Relaxed structures from a DFT study of W on Rh's site at the 1/2⟨110⟩ edge dislocation in Rh (Fm-3m)

They can include metastable forms and reference structures, such as a clean host or a free molecule. Learned potentials proposed many of the starting structures, and made any amorphous part.

The defect in the dipole's cell (Rh743W), relaxed in PBEsol with the first 506 atoms held:
744
Lattice="41.6992 0 0 0.0692 26.1953 2.3156 0 0 9.2623" pbc="T T T"
Rh 16.78 1.034 0.742
Rh 36.153 1.019 0.745
Rh 14 1.176 0.719
Rh 38.925 1.153 0.724
Rh 0.006 1.285 0.7
Rh 11.214 1.309 0.691
Rh 2.791 1.379 0.671
Rh 5.601 1.407 0.656
Rh 8.422 1.389 0.664
Rh 22.491 7.32 0.716
Rh 25.157 7.276 0.715
Rh 27.825 7.275 0.715
Rh 30.493 7.317 0.715
Rh 19.832 7.403 0.717
Rh 33.156 7.396 0.716
Rh 17.188 7.516 0.725
Rh 35.806 7.503 0.72
Rh 38.43 7.634 0.739
Rh 14.578 7.658 0.751
Rh 12.017 7.824 0.811
Rh 41.007 7.792 0.788
Rh 1.848 7.905 0.868
Rh 4.384 7.889 0.949
Rh 9.481 7.899 0.9
Rh 6.939 7.875 0.963
Rh 7.033 3.547 1.344
Rh 12.718 3.399 1.441
Rh 1.308 3.503 1.411
Rh 9.903 3.521 1.391
Rh 4.162 3.551 1.354
Rh 18.252 3.119 1.499
Rh 34.696 3.109 1.502
Rh 37.447 3.234 1.481
Rh 15.493 3.253 1.474
Rh 40.213 3.371 1.452
Rh 21.224 9.548 1.485
Rh 23.859 9.484 1.477
Rh 26.498 9.463 1.474
Rh 29.138 9.481 1.477
Rh 31.776 9.541 1.483
Rh 18.597 9.649 1.496
Rh 34.407 9.638 1.492
Rh 15.987 9.783 1.515
Rh 37.022 9.764 1.509
Rh 13.395 9.936 1.548
Rh 39.62 9.91 1.537
Rh 16.181 16.405 1.539
Rh 36.844 16.389 1.54
Rh 0.509 10.043 1.577
Rh 3.093 10.103 1.615
Rh 5.663 10.103 1.632
Rh 8.229 10.099 1.623
Rh 10.809 10.058 1.59
Rh 13.569 16.535 1.557
Rh 39.457 16.518 1.558
Rh 0.388 16.619 1.567
Rh 10.941 16.633 1.568
Rh 3.026 16.684 1.574
Rh 5.665 16.708 1.577
Rh 8.304 16.691 1.575
Rh 5.607 5.671 1.94
Rh 2.731 5.662 2.002
Rh 8.459 5.662 1.965
Rh 11.401 5.601 2.108
Rh 16.992 5.339 2.244
Rh 35.967 5.327 2.25
Rh 14.24 5.472 2.208
Rh 38.702 5.452 2.223
Rh 41.498 5.583 2.156
Rh 7.062 25.436 2.25
Rh 22.426 5.138 2.272
Rh 25.132 5.09 2.277
Rh 27.836 5.09 2.277
Rh 30.541 5.136 2.273
Rh 19.714 5.225 2.262
Rh 33.25 5.219 2.264
Rh 19.958 11.789 2.258
Rh 33.052 11.78 2.257
Rh 17.351 11.916 2.278
Rh 35.662 11.901 2.276
Rh 38.263 12.043 2.299
Rh 14.754 12.065 2.305
Rh 12.157 12.201 2.336
Rh 40.862 12.181 2.328
Rh 14.976 18.669 2.328
Rh 38.056 18.652 2.33
Rh 1.667 18.846 2.336
Rh 12.33 18.779 2.334
Rh 40.704 18.763 2.335
Rh 4.334 18.893 2.336
Rh 7.002 18.897 2.336
Rh 9.669 18.858 2.336
Rh 37.693 25.135 2.309
Rh 15.367 25.154 2.306
Rh 12.598 25.284 2.283
Rh 40.458 25.262 2.287
Rh 1.52 25.368 2.266
Rh 4.286 25.429 2.251
Rh 9.834 25.385 2.261
Rh 1.765 12.274 2.36
Rh 4.365 12.309 2.383
Rh 6.959 12.308 2.386
Rh 9.555 12.281 2.368
Rh 15.391 1.105 3.046
Rh 37.538 1.086 3.05
Rh 12.607 1.247 3.021
Rh 40.314 1.221 3.028
Rh 1.398 1.339 3
Rh 4.191 1.401 2.976
Rh 7.014 1.404 2.972
Rh 9.82 1.358 2.991
Rh 23.824 7.293 3.031
Rh 26.491 7.27 3.03
Rh 29.16 7.291 3.031
Rh 21.16 7.357 3.032
Rh 31.826 7.352 3.031
Rh 34.484 7.447 3.033
Rh 18.507 7.456 3.035
Rh 15.878 7.583 3.05
Rh 37.122 7.566 3.042
Rh 13.291 7.742 3.093
Rh 39.725 7.71 3.074
Rh 0.58 7.864 3.14
Rh 16.117 14.2 3.079
Rh 36.904 14.182 3.078
Rh 13.514 14.338 3.102
Rh 39.507 14.319 3.099
Rh 0.423 14.427 3.116
Rh 10.9 14.44 3.12
Rh 3.044 14.491 3.131
Rh 5.663 14.512 3.139
Rh 8.281 14.496 3.134
Rh 13.798 20.905 3.111
Rh 39.245 20.887 3.111
Rh 0.26 20.987 3.099
Rh 11.084 21.003 3.098
Rh 2.967 21.057 3.092
Rh 5.671 21.086 3.089
Rh 8.376 21.067 3.091
Rh 3.115 7.908 3.229
Rh 10.748 7.88 3.169
Rh 5.66 7.875 3.282
Rh 8.213 7.888 3.255
Rh 2.727 3.541 3.696
Rh 5.598 3.55 3.658
Rh 8.47 3.543 3.677
Rh 11.318 3.47 3.736
Rh 19.627 3.06 3.824
Rh 33.324 3.054 3.827
Rh 16.875 3.184 3.803
Rh 36.07 3.17 3.808
Rh 14.108 3.325 3.774
Rh 38.828 3.302 3.783
Rh 41.604 3.441 3.75
Rh 22.541 9.511 3.796
Rh 25.179 9.468 3.791
Rh 27.818 9.467 3.79
Rh 30.457 9.506 3.795
Rh 19.909 9.594 3.805
Rh 33.093 9.586 3.803
Rh 17.29 9.713 3.82
Rh 35.717 9.698 3.815
Rh 38.323 9.835 3.837
Rh 14.689 9.859 3.846
Rh 1.567 23.199 3.843
Rh 9.782 23.215 3.841
Rh 4.304 23.256 3.836
Rh 7.043 23.263 3.835
Rh 12.102 10.006 3.884
Rh 40.914 9.983 3.872
Rh 1.802 10.084 3.913
Rh 4.38 10.106 3.942
Rh 6.945 10.101 3.946
Rh 9.517 10.087 3.924
Rh 14.877 16.474 3.865
Rh 38.149 16.457 3.866
Rh 12.256 16.589 3.879
Rh 40.77 16.573 3.879
Rh 1.706 16.656 3.886
Rh 4.346 16.701 3.892
Rh 6.985 16.704 3.892
Rh 9.623 16.667 3.887
Rh 15.274 23.003 3.876
Rh 37.778 22.985 3.877
Rh 12.524 23.124 3.856
Rh 40.526 23.104 3.858
Rh 9.921 5.642 4.338
Rh 4.181 5.672 4.271
Rh 7.027 5.668 4.258
Rh 1.252 5.631 4.398
Rh 15.623 5.404 4.545
Rh 12.839 5.542 4.488
Rh 40.089 5.519 4.515
Rh 23.779 5.109 4.591
Rh 26.484 5.084 4.593
Rh 29.188 5.107 4.591
Rh 21.071 5.178 4.583
Rh 31.895 5.173 4.585
Rh 18.355 5.279 4.57
Rh 34.607 5.27 4.573
Rh 37.33 5.388 4.554
Rh 18.653 11.848 4.583
Rh 34.359 11.836 4.581
Rh 16.052 11.989 4.606
Rh 36.964 11.971 4.602
Rh 13.456 12.138 4.636
Rh 39.562 12.115 4.629
Rh 13.655 18.728 4.648
Rh 39.378 18.711 4.65
Rh 16.755 25.083 4.633
Rh 36.308 25.068 4.635
Rh 13.981 25.221 4.61
Rh 39.076 25.2 4.614
Rh 0.14 25.319 4.592
Rh 11.216 25.34 4.587
Rh 2.901 25.405 4.573
Rh 5.673 25.44 4.565
Rh 8.449 25.417 4.569
Rh 0.464 12.235 4.659
Rh 10.856 12.248 4.668
Rh 3.066 12.298 4.689
Rh 5.662 12.311 4.703
Rh 8.256 12.3 4.695
Rh 0.334 18.808 4.651
Rh 11.001 18.823 4.651
Rh 3 18.874 4.652
Rh 5.669 18.9 4.652
Rh 8.336 18.883 4.652
Rh 0.006 1.285 5.331
Rh 11.214 1.309 5.322
Rh 2.791 1.379 5.302
Rh 5.601 1.407 5.287
Rh 8.422 1.389 5.295
Rh 22.491 7.32 5.347
Rh 25.157 7.276 5.346
Rh 27.825 7.275 5.346
Rh 30.493 7.317 5.347
Rh 19.832 7.403 5.348
Rh 33.156 7.396 5.347
Rh 16.78 1.034 5.373
Rh 36.153 1.019 5.376
Rh 14 1.176 5.35
Rh 38.925 1.153 5.355
Rh 17.188 7.516 5.356
Rh 35.806 7.503 5.351
Rh 38.43 7.634 5.37
Rh 14.578 7.658 5.382
Rh 12.017 7.824 5.443
Rh 41.007 7.792 5.419
Rh 17.415 14.124 5.381
Rh 35.604 14.11 5.38
Rh 14.817 14.272 5.407
Rh 38.204 14.253 5.405
Rh 12.208 14.394 5.427
Rh 40.813 14.378 5.423
Rh 1.733 14.465 5.44
Rh 9.59 14.474 5.443
Rh 15.16 20.847 5.436
Rh 37.885 20.829 5.435
Rh 40.603 20.94 5.42
Rh 1.614 21.026 5.41
Rh 9.729 21.04 5.409
Rh 12.44 20.958 5.419
Rh 4.32 21.077 5.406
Rh 7.023 21.083 5.405
Rh 1.848 7.905 5.5
Rh 9.481 7.899 5.531
Rh 4.354 14.506 5.452
Rh 6.972 14.509 5.454
Rh 4.384 7.889 5.58
Rh 6.939 7.875 5.594
Rh 1.308 3.503 6.042
Rh 7.033 3.547 5.975
Rh 9.903 3.521 6.022
Rh 4.162 3.551 5.985
Rh 18.252 3.119 6.13
Rh 34.696 3.109 6.133
Rh 37.447 3.234 6.112
Rh 15.493 3.252 6.105
Rh 12.718 3.399 6.072
Rh 40.213 3.371 6.083
Rh 21.224 9.548 6.116
Rh 23.859 9.484 6.108
Rh 26.498 9.463 6.105
Rh 29.138 9.481 6.108
Rh 31.776 9.541 6.114
Rh 18.597 9.649 6.127
Rh 34.407 9.638 6.123
Rh 15.987 9.783 6.147
Rh 37.022 9.764 6.14
Rh 5.673 23.266 6.15
Rh 13.395 9.936 6.179
Rh 39.62 9.91 6.169
Rh 0.509 10.043 6.208
Rh 3.093 10.103 6.246
Rh 10.809 10.058 6.221
Rh 16.181 16.405 6.17
Rh 36.844 16.389 6.171
Rh 13.569 16.535 6.188
Rh 39.457 16.518 6.189
Rh 0.388 16.619 6.198
Rh 10.941 16.633 6.199
Rh 3.026 16.684 6.205
Rh 5.665 16.708 6.208
Rh 8.304 16.691 6.206
Rh 39.153 23.047 6.183
Rh 13.897 23.066 6.181
Rh 0.198 23.155 6.166
Rh 2.935 23.233 6.154
Rh 8.413 23.245 6.153
Rh 11.152 23.174 6.163
Rh 5.663 10.103 6.263
Rh 8.229 10.099 6.254
Rh 2.731 5.662 6.633
Rh 5.607 5.671 6.571
Rh 8.459 5.662 6.597
Rh 11.401 5.601 6.739
Rh 14.24 5.472 6.839
Rh 41.498 5.583 6.787
Rh 22.426 5.138 6.903
Rh 25.132 5.09 6.908
Rh 27.836 5.09 6.908
Rh 30.541 5.136 6.904
Rh 19.714 5.225 6.893
Rh 33.25 5.219 6.895
Rh 16.992 5.339 6.875
Rh 35.967 5.327 6.881
Rh 38.702 5.452 6.854
Rh 19.958 11.789 6.889
Rh 33.052 11.78 6.888
Rh 17.351 11.916 6.909
Rh 35.662 11.901 6.907
Rh 38.263 12.043 6.93
Rh 14.754 12.065 6.936
Rh 37.693 25.135 6.94
Rh 15.367 25.154 6.937
Rh 12.598 25.284 6.914
Rh 40.458 25.262 6.919
Rh 1.52 25.368 6.897
Rh 4.286 25.429 6.883
Rh 7.062 25.436 6.881
Rh 9.834 25.385 6.892
Rh 12.157 12.201 6.967
Rh 40.862 12.181 6.959
Rh 1.765 12.274 6.991
Rh 4.365 12.309 7.014
Rh 6.959 12.308 7.017
Rh 9.555 12.281 6.999
Rh 14.976 18.669 6.959
Rh 38.056 18.652 6.961
Rh 1.667 18.846 6.967
Rh 12.33 18.779 6.965
Rh 40.704 18.763 6.967
Rh 4.334 18.893 6.967
Rh 7.002 18.897 6.967
Rh 9.669 18.858 6.967
Rh 1.398 1.339 7.631
Rh 4.191 1.401 7.607
Rh 7.014 1.404 7.603
Rh 9.82 1.358 7.622
Rh 15.391 1.105 7.677
Rh 37.538 1.086 7.681
Rh 12.607 1.247 7.652
Rh 40.314 1.221 7.659
Rh 23.824 7.293 7.662
Rh 26.491 7.27 7.661
Rh 29.16 7.291 7.662
Rh 21.16 7.357 7.663
Rh 31.826 7.352 7.662
Rh 34.484 7.447 7.663
Rh 18.507 7.456 7.666
Rh 15.878 7.583 7.681
Rh 37.122 7.566 7.673
Rh 13.291 7.742 7.723
Rh 39.725 7.71 7.705
Rh 16.117 14.2 7.711
Rh 36.904 14.182 7.709
Rh 13.514 14.338 7.733
Rh 39.507 14.319 7.73
Rh 0.423 14.427 7.747
Rh 13.798 20.905 7.742
Rh 39.245 20.887 7.742
Rh 0.26 20.987 7.73
Rh 11.084 21.003 7.729
Rh 2.967 21.057 7.723
Rh 5.671 21.086 7.721
Rh 8.376 21.067 7.722
Rh 0.58 7.864 7.771
Rh 10.748 7.88 7.8
Rh 10.9 14.44 7.751
Rh 3.044 14.491 7.762
Rh 5.663 14.512 7.77
Rh 8.281 14.496 7.765
Rh 3.115 7.909 7.86
Rh 5.66 7.875 7.913
Rh 8.213 7.888 7.885
Rh 2.727 3.541 8.327
Rh 5.598 3.55 8.288
Rh 8.47 3.543 8.308
Rh 16.874 3.183 8.434
Rh 36.07 3.17 8.439
Rh 14.108 3.325 8.405
Rh 38.828 3.302 8.414
Rh 41.604 3.441 8.381
Rh 11.318 3.469 8.366
Rh 22.541 9.511 8.427
Rh 25.179 9.468 8.421
Rh 27.818 9.467 8.421
Rh 30.457 9.506 8.426
Rh 19.909 9.594 8.436
Rh 33.093 9.586 8.434
Rh 35.717 9.698 8.446
Rh 19.627 3.06 8.455
Rh 33.324 3.054 8.457
Rh 17.29 9.713 8.451
Rh 38.323 9.835 8.468
Rh 14.689 9.859 8.477
Rh 12.102 10.006 8.515
Rh 40.914 9.983 8.503
Rh 1.802 10.084 8.544
Rh 14.877 16.474 8.496
Rh 38.149 16.457 8.497
Rh 12.256 16.589 8.51
Rh 40.77 16.573 8.51
Rh 1.706 16.656 8.517
Rh 4.346 16.701 8.523
Rh 6.985 16.704 8.523
Rh 9.623 16.667 8.518
Rh 15.274 23.003 8.507
Rh 37.778 22.985 8.508
Rh 12.524 23.124 8.487
Rh 40.526 23.104 8.489
Rh 1.567 23.199 8.474
Rh 9.782 23.215 8.472
Rh 4.304 23.256 8.467
Rh 7.043 23.263 8.466
Rh 4.38 10.106 8.573
Rh 6.945 10.101 8.577
Rh 9.517 10.087 8.555
Rh 4.181 5.672 8.902
Rh 7.027 5.668 8.889
Rh 1.251 5.631 9.029
Rh 9.921 5.642 8.969
Rh 12.839 5.542 9.119
Rh 40.089 5.519 9.145
Rh 23.779 5.109 9.221
Rh 26.484 5.084 9.224
Rh 29.188 5.107 9.222
Rh 21.071 5.178 9.214
Rh 31.895 5.173 9.216
Rh 18.355 5.279 9.201
Rh 34.607 5.27 9.204
Rh 15.623 5.404 9.176
Rh 37.33 5.388 9.185
Rh 18.653 11.848 9.214
Rh 34.359 11.836 9.212
Rh 16.052 11.989 9.237
Rh 36.964 11.971 9.233
Rh 13.981 25.221 9.241
Rh 39.076 25.2 9.245
Rh 0.14 25.319 9.223
Rh 11.216 25.34 9.218
Rh 2.901 25.405 9.204
Rh 5.673 25.44 9.196
Rh 8.449 25.417 9.2
Rh 13.456 12.138 9.266
Rh 39.562 12.115 9.259
Rh 0.464 12.235 9.29
Rh 10.856 12.248 9.299
Rh 3.066 12.298 9.32
Rh 5.662 12.311 9.334
Rh 8.256 12.3 9.326
Rh 13.655 18.728 9.279
Rh 39.378 18.711 9.28
Rh 0.334 18.808 9.282
Rh 11.001 18.823 9.282
Rh 3 18.874 9.282
Rh 5.669 18.9 9.283
Rh 8.336 18.883 9.282
Rh 16.755 25.083 9.264
Rh 36.308 25.068 9.266
Rh 17.415 14.124 10.012
Rh 35.604 14.11 10.011
Rh 14.817 14.272 10.038
Rh 38.204 14.253 10.035
Rh 1.614 21.026 10.041
Rh 9.729 21.04 10.04
Rh 12.44 20.958 10.05
Rh 4.32 21.078 10.036
Rh 7.023 21.083 10.036
Rh 12.208 14.394 10.057
Rh 40.813 14.378 10.054
Rh 1.733 14.465 10.071
Rh 4.354 14.506 10.083
Rh 6.972 14.509 10.085
Rh 9.59 14.474 10.074
Rh 15.16 20.847 10.066
Rh 37.885 20.829 10.066
Rh 40.603 20.94 10.051
Rh 39.153 23.047 10.813
Rh 13.897 23.066 10.812
Rh 0.198 23.155 10.796
Rh 2.935 23.233 10.785
Rh 8.413 23.245 10.784
Rh 11.152 23.174 10.794
Rh 5.673 23.266 10.781
Rh 25.083 0.74 0.799
Rh 27.862 0.739 0.799
Rh 22.312 0.797 0.789
Rh 30.631 0.794 0.789
Rh 19.548 0.901 0.765
Rh 33.391 0.894 0.767
Rh 23.946 16.071 1.429
Rh 26.51 16.08 1.425
Rh 29.076 16.064 1.43
Rh 23.737 2.933 1.53
Rh 26.478 2.902 1.535
Rh 29.217 2.932 1.53
Rh 21.001 3.005 1.516
Rh 31.951 3 1.518
Rh 21.362 16.122 1.466
Rh 31.661 16.114 1.468
Rh 34.249 16.242 1.509
Rh 18.775 16.253 1.507
Rh 25.23 18.332 2.078
Rh 27.798 18.324 2.082
Rh 22.576 11.703 2.241
Rh 25.194 11.664 2.229
Rh 27.812 11.662 2.229
Rh 30.433 11.697 2.241
Rh 22.692 18.265 2.158
Rh 30.334 18.254 2.167
Rh 20.158 18.366 2.248
Rh 32.868 18.36 2.254
Rh 17.591 18.531 2.305
Rh 35.439 18.518 2.308
Rh 18.144 25.013 2.33
Rh 34.921 25.001 2.331
Rh 23.696 24.807 2.388
Rh 26.539 24.775 2.403
Rh 29.378 24.804 2.387
Rh 20.93 24.874 2.356
Rh 32.14 24.869 2.355
Rh 21.312 13.932 3.017
Rh 23.913 13.873 2.989
Rh 26.507 13.861 2.979
Rh 29.102 13.867 2.99
Rh 31.705 13.924 3.018
Rh 34.306 14.039 3.05
Rh 26.473 0.73 3.116
Rh 20.93 0.844 3.095
Rh 23.696 0.762 3.114
Rh 29.248 0.76 3.113
Rh 32.011 0.839 3.096
Rh 18.165 0.965 3.07
Rh 34.771 0.955 3.072
Rh 18.713 14.05 3.05
Rh 16.525 20.783 3.132
Rh 36.522 20.767 3.131
Rh 19.298 20.646 3.185
Rh 33.758 20.636 3.178
Rh 22.192 20.534 3.308
Rh 30.882 20.527 3.291
Rh 25.14 20.516 3.424
Rh 27.921 20.511 3.422
Rh 25.229 16.068 3.74
Rh 27.792 16.063 3.741
Rh 25.108 2.912 3.848
Rh 27.847 2.911 3.848
Rh 22.368 2.965 3.841
Rh 30.585 2.963 3.842
Rh 22.655 16.087 3.761
Rh 30.368 16.079 3.763
Rh 20.069 16.18 3.803
Rh 32.955 16.171 3.805
Rh 17.48 16.331 3.84
Rh 35.545 16.317 3.842
Rh 20.827 22.717 3.939
Rh 32.236 22.712 3.936
Rh 18.037 22.864 3.904
Rh 35.02 22.852 3.903
Rh 23.657 22.628 3.993
Rh 26.536 22.641 4.049
Rh 29.414 22.622 3.987
Rh 23.963 18.286 4.424
Rh 26.514 18.291 4.39
Rh 29.062 18.273 4.43
Rh 23.885 11.678 4.549
Rh 26.503 11.658 4.542
Rh 29.123 11.674 4.549
Rh 21.429 18.3 4.521
Rh 31.596 18.292 4.529
Rh 21.266 11.74 4.565
Rh 31.743 11.732 4.564
Rh 34.146 18.441 4.602
Rh 18.882 18.45 4.597
Rh 16.289 18.605 4.635
Rh 36.742 18.589 4.638
Rh 22.323 24.823 4.691
Rh 25.114 24.771 4.705
Rh 27.963 24.768 4.704
Rh 30.749 24.819 4.69
Rh 19.538 24.941 4.657
Rh 33.531 24.933 4.657
Rh 22.613 13.896 5.317
Rh 25.21 13.862 5.298
Rh 27.804 13.859 5.298
Rh 30.403 13.889 5.318
Rh 20.011 13.984 5.35
Rh 33.006 13.974 5.35
Rh 25.085 0.739 5.432
Rh 27.86 0.738 5.432
Rh 22.314 0.796 5.42
Rh 30.628 0.792 5.42
Rh 19.549 0.902 5.398
Rh 33.39 0.894 5.399
Rh 32.332 20.575 5.544
Rh 17.904 20.716 5.467
Rh 35.147 20.702 5.463
Rh 20.733 20.584 5.557
Rh 23.621 20.51 5.701
Rh 26.53 20.499 5.745
Rh 29.449 20.503 5.689
Rh 20.998 3.009 6.149
Rh 21.361 16.122 6.096
Rh 23.942 16.073 6.062
Rh 26.51 16.065 6.054
Rh 29.079 16.066 6.064
Rh 31.662 16.114 6.099
Rh 34.249 16.243 6.14
Rh 18.775 16.253 6.138
Rh 23.739 2.932 6.16
Rh 26.478 2.905 6.164
Rh 29.216 2.931 6.161
Rh 31.954 3.004 6.15
Rh 19.427 22.79 6.236
Rh 33.632 22.782 6.234
Rh 16.654 22.936 6.204
Rh 36.4 22.92 6.204
Rh 25.093 22.613 6.34
Rh 27.98 22.608 6.337
Rh 22.233 22.665 6.289
Rh 30.833 22.66 6.284
Rh 25.232 18.292 6.706
Rh 27.795 18.284 6.71
Rh 22.693 18.27 6.793
Rh 30.331 18.259 6.801
Rh 22.576 11.705 6.872
Rh 25.194 11.664 6.859
Rh 27.812 11.662 6.859
Rh 30.432 11.699 6.872
Rh 20.159 18.366 6.879
Rh 32.867 18.359 6.885
Rh 17.592 18.532 6.936
Rh 35.438 18.519 6.94
Rh 23.725 24.786 7.021
Rh 26.539 24.776 7.007
Rh 29.348 24.782 7.02
Rh 20.928 24.879 6.99
Rh 32.142 24.873 6.989
Rh 18.146 25.012 6.96
Rh 34.92 25 6.961
Rh 21.311 13.932 7.648
Rh 23.911 13.872 7.62
Rh 26.507 13.857 7.611
Rh 29.104 13.867 7.621
Rh 31.706 13.924 7.649
Rh 26.473 0.73 7.749
Rh 20.932 0.843 7.723
Rh 23.699 0.761 7.741
Rh 29.245 0.759 7.741
Rh 32.009 0.838 7.724
Rh 18.165 0.966 7.701
Rh 34.771 0.955 7.703
Rh 34.306 14.039 7.681
Rh 18.713 14.05 7.681
Rh 19.296 20.645 7.808
Rh 33.759 20.634 7.802
Rh 16.525 20.783 7.763
Rh 36.522 20.767 7.761
Rh 22.21 20.535 7.97
Rh 30.861 20.527 7.953
Rh 25.114 20.491 8.059
Rh 27.947 20.485 8.056
Rh 22.653 16.085 8.393
Rh 25.228 16.06 8.373
Rh 27.793 16.056 8.374
Rh 30.37 16.077 8.395
Rh 20.068 16.18 8.434
Rh 32.956 16.171 8.436
Rh 25.108 2.912 8.479
Rh 27.847 2.911 8.479
Rh 22.368 2.966 8.47
Rh 30.585 2.963 8.471
Rh 17.48 16.331 8.471
Rh 35.545 16.318 8.472
Rh 18.037 22.864 8.534
Rh 35.02 22.852 8.534
Rh 23.672 22.628 8.639
Rh 29.398 22.622 8.635
Rh 20.825 22.716 8.575
Rh 32.238 22.711 8.572
Rh 26.536 22.6 8.671
Rh 26.514 18.337 8.995
Rh 23.961 18.262 9.059
Rh 29.065 18.251 9.065
Rh 21.266 11.741 9.196
Rh 23.886 11.678 9.181
Rh 26.503 11.658 9.174
Rh 29.122 11.675 9.181
Rh 31.743 11.734 9.196
Rh 21.427 18.301 9.155
Rh 31.598 18.293 9.163
Rh 34.147 18.441 9.233
Rh 18.882 18.451 9.228
Rh 16.288 18.604 9.266
Rh 36.744 18.588 9.268
Rh 22.326 24.822 9.32
Rh 25.13 24.767 9.341
Rh 27.946 24.765 9.341
Rh 30.746 24.818 9.318
Rh 19.537 24.941 9.29
Rh 33.531 24.933 9.29
Rh 22.612 13.894 9.949
Rh 25.212 13.866 9.93
Rh 27.803 13.862 9.93
Rh 30.404 13.887 9.95
Rh 20.011 13.984 9.981
Rh 33.006 13.974 9.981
Rh 17.901 20.716 10.098
Rh 35.15 20.703 10.095
Rh 20.692 20.578 10.175
Rh 32.369 20.57 10.163
Rh 23.707 20.5 10.342
Rh 29.358 20.493 10.335
W 26.53 20.491 10.376
Rh 16.654 22.936 10.836
Rh 36.401 22.921 10.836
Rh 22.237 22.648 10.911
Rh 30.829 22.644 10.906
Rh 19.424 22.792 10.868
Rh 33.635 22.783 10.867
Rh 25.138 22.611 10.971
Rh 27.934 22.606 10.969
